Relaxed surfaces of TaNi2B2 (I4/mmm)

Miller indices refer to the conventional cell with roughly a = 3.3 Å, c = 8.7 Å. A slab's termination, or an adsorbate's site, needn't be the most stable one. Unless it was free, the lattice is the bulk crystal's, which may come from another functional.

A (112) slab (12 B, 12 Ni and 6 Ta atoms), relaxed in PBEsol:
30
Lattice="4.6802 0 0 0 4.9289 0 0 0 26.0292" pbc="T T F"
B 0 3.069 7.604
Ni 1.159 1.447 7.836
Ni 3.521 1.447 7.836
Ta 2.34 3.812 8.024
B 0 4.66 8.161
B 2.34 1.937 9.471
Ni 1.166 0.263 9.903
Ni 3.515 0.263 9.903
Ta 0 2.681 9.989
B 2.34 3.467 10.336
B 0 0.83 11.572
Ta 2.34 1.604 11.989
Ni 1.169 4.067 11.978
Ni 3.511 4.067 11.978
B 0 2.367 12.415
B 2.34 4.642 13.614
Ta 0 0.476 14.04
Ni 1.171 2.942 14.051
Ni 3.51 2.942 14.051
B 2.34 1.251 14.457
B 0 3.543 15.693
Ta 2.34 4.328 16.04
Ni 1.175 1.818 16.126
Ni 3.506 1.818 16.126
B 0 0.144 16.559
B 2.34 2.349 17.868
Ta 0 3.197 18.006
Ni 1.181 0.634 18.193
Ni 3.499 0.634 18.193
B 2.34 3.94 18.425

A (110) slab (24 B, 24 Ni and 12 Ta atoms), relaxed in PBEsol:
60
Lattice="4.6802 0 0 0 8.6759 0 0 0 28.9405" pbc="T T F"
Ni 1.17 2.169 7.452
Ni 3.51 2.169 7.452
B 2.34 0.87 8.497
B 0 3.468 8.497
B 0 5.11 8.74
B 2.34 7.904 8.74
Ta 0 0.066 8.812
Ta 2.34 4.272 8.812
Ni 1.17 6.507 9.601
Ni 3.51 6.507 9.601
Ni 1.17 2.169 9.79
Ni 3.51 2.169 9.79
B 2.34 5.227 10.934
B 0 7.787 10.934
Ta 2.34 0.004 11.014
B 0 0.86 10.99
B 2.34 3.478 10.99
Ta 0 4.334 11.014
Ni 1.17 2.169 12.136
Ni 3.51 2.169 12.136
Ni 1.17 6.507 12.081
Ni 3.51 6.507 12.081
B 2.34 0.871 13.306
B 0 3.467 13.306
Ta 2.34 4.347 13.301
B 0 5.228 13.29
B 2.34 7.786 13.29
Ta 0 8.666 13.301
Ni 1.17 2.169 14.485
Ni 3.51 2.169 14.485
Ni 1.17 6.507 14.455
Ni 3.51 6.507 14.455
Ta 2.34 0.009 15.64
Ta 0 4.329 15.64
B 2.34 5.209 15.634
B 0 7.804 15.634
B 0 0.89 15.651
B 2.34 3.448 15.651
Ni 1.17 6.507 16.804
Ni 3.51 6.507 16.804
Ni 1.17 2.169 16.86
Ni 3.51 2.169 16.86
Ta 2.34 4.342 17.927
Ta 0 8.672 17.927
B 2.34 0.889 18.006
B 0 3.449 18.006
B 0 5.198 17.951
B 2.34 7.816 17.951
Ni 1.17 6.507 19.15
Ni 3.51 6.507 19.15
Ni 1.17 2.169 19.34
Ni 3.51 2.169 19.34
Ta 0 4.404 20.129
Ta 2.34 8.61 20.129
B 0 0.772 20.2
B 2.34 3.566 20.2
B 2.34 5.208 20.443
B 0 7.806 20.443
Ni 1.17 6.507 21.488
Ni 3.51 6.507 21.488

A (103) slab (12 B, 12 Ni and 6 Ta atoms), relaxed in PBEsol:
30
Lattice="3.3094 0 0 -1.6547 6.5924 0 0 0 26.8771" pbc="T T F"
Ni 1.655 1.528 7.52
B 0 5.887 7.703
Ta 1.655 4.12 8.142
B 0 2.338 8.325
Ni 0 0.119 8.419
B 0 3.419 9.722
Ni 0 5.566 9.697
Ta 1.655 1.612 10.154
B 1.655 6.395 10.58
Ni 1.655 4.285 10.74
Ni 0 3.022 11.793
B 0 0.944 11.904
Ta 0 5.713 12.37
B 1.655 3.887 12.783
Ni 1.655 1.78 12.887
Ni 0 0.553 13.99
B 1.655 5.039 14.094
Ta 0 3.213 14.507
B 1.655 1.39 14.973
Ni 0 5.904 15.084
Ni 1.655 4.641 16.137
B 1.655 2.531 16.297
Ta 0 0.721 16.723
Ni 0 3.36 17.18
B 0 5.506 17.155
Ni 1.655 2.215 18.458
B 0 6.588 18.552
Ta 1.655 4.806 18.735
B 0 3.039 19.174
Ni 0 0.806 19.357

A (114) slab (28 B, 28 Ni and 14 Ta atoms), relaxed in PBEsol:
70
Lattice="4.6802 0 0 0 12.7627 0 0 0 26.0353" pbc="T T F"
Ta 0 0.017 7.779
B 2.34 0.558 8.103
Ni 1.177 8.94 8.246
Ni 3.503 8.94 8.246
Ni 1.19 2.34 8.265
Ni 3.49 2.34 8.265
B 0 7.41 8.268
B 0 10.575 8.401
B 2.34 3.955 8.529
Ta 0 4.542 9.128
Ta 2.34 11.141 9.116
B 2.34 5.263 9.58
Ni 1.185 6.982 9.706
Ni 3.495 6.982 9.706
B 0 11.639 9.779
Ni 1.177 0.654 9.923
Ni 3.504 0.654 9.923
B 2.34 8.763 9.91
B 0 2.354 9.981
Ta 0 9.363 10.643
Ta 2.34 2.895 10.715
B 2.34 9.923 11.246
B 0 3.539 11.265
Ni 1.173 5.293 11.374
Ni 3.507 5.293 11.374
B 0 7.029 11.481
Ni 1.172 11.678 11.486
Ni 3.508 11.678 11.486
B 2.34 0.639 11.677
Ta 2.34 7.617 12.149
Ta 0 1.229 12.287
B 0 8.198 12.796
B 2.34 1.822 12.936
Ni 1.17 3.565 13.018
Ni 3.51 3.565 13.018
Ni 1.172 9.947 13.018
Ni 3.508 9.947 13.018
B 2.34 5.308 13.1
B 0 11.695 13.239
Ta 0 5.901 13.748
Ta 2.34 12.276 13.886
B 2.34 6.491 14.358
Ni 1.172 8.215 14.549
Ni 3.508 8.215 14.549
B 0 0.101 14.554
Ni 1.173 1.837 14.662
Ni 3.507 1.837 14.662
B 0 3.592 14.771
B 2.34 9.97 14.789
Ta 2.34 4.235 15.321
Ta 0 10.53 15.392
B 0 4.777 16.054
Ni 1.177 6.476 16.113
Ni 3.504 6.476 16.113
B 2.34 11.13 16.125
Ni 1.185 0.149 16.329
Ni 3.495 0.149 16.329
B 0 8.254 16.256
B 2.34 1.867 16.455
Ta 0 2.588 16.907
Ta 2.34 8.752 16.919
B 2.34 3.175 17.507
B 0 9.318 17.634
Ni 1.19 4.791 17.77
Ni 3.49 4.791 17.77
Ni 1.177 10.953 17.789
Ni 3.503 10.953 17.789
B 0 12.483 17.767
B 2.34 6.572 17.932
Ta 0 7.113 18.257
